Relaxed point defects in Y2HfN3 (Immm)

Each is one defect in a periodic cell, named by the atoms that it adds and removes. Nearby atoms may have rearranged, and its site needn't be the most stable one. Unless it was free, the lattice is the bulk crystal's, which may come from another functional.

One N vacancy (Hf9N26Y18), relaxed in r2SCAN:
53
Lattice="-10.014 0 0 5.007 -7.1398 -5.0659 -5.007 -7.1398 5.0659" pbc="T T T"
N -3.338 -7.14 -3.515
N -0.02 -7.14 -3.501
N 3.358 -7.14 -3.501
Y -6.664 -9.505 -3.363
Y -3.338 -9.522 -3.368
Y -0.012 -9.505 -3.363
Y -6.664 -4.775 -3.363
Y -3.338 -4.757 -3.368
Y -0.012 -4.775 -3.363
Y -5.023 -7.14 -1.718
Y -1.653 -7.14 -1.718
Y 1.669 -7.14 -1.69
N -8.345 -9.516 -1.535
N -5.004 -9.528 -1.535
N -1.672 -9.528 -1.535
N -8.345 -4.763 -1.535
N -5.004 -4.752 -1.535
N -1.672 -4.752 -1.535
N -10.009 -11.904 0
N -6.681 -11.904 0
N -3.338 -11.892 0
Hf -3.338 -9.703 0
Hf -6.671 -9.529 0
Hf -0.005 -9.529 0
N -6.659 -7.14 0
N -0.017 -7.14 0
Hf -6.671 -4.75 0
Hf -0.005 -4.75 0
Hf -3.338 -4.577 0
N -10.009 -2.376 0
N -6.681 -2.376 0
N -3.338 -2.387 0
Hf -10.006 0 0
Hf -6.684 0 0
Hf -3.338 0 0
N -8.345 -9.516 1.535
N -5.004 -9.528 1.535
N -1.672 -9.528 1.535
N -8.345 -4.763 1.535
N -5.004 -4.752 1.535
N -1.672 -4.752 1.535
Y -11.667 -7.14 1.718
Y -8.345 -7.14 1.69
Y -5.023 -7.14 1.718
Y -10.026 -9.505 3.363
Y -6.664 -9.505 3.363
Y -3.338 -9.522 3.368
Y -10.026 -4.775 3.363
Y -6.664 -4.775 3.363
Y -3.338 -4.757 3.368
N -13.352 -7.14 3.515
N -10.034 -7.14 3.501
N -6.656 -7.14 3.501
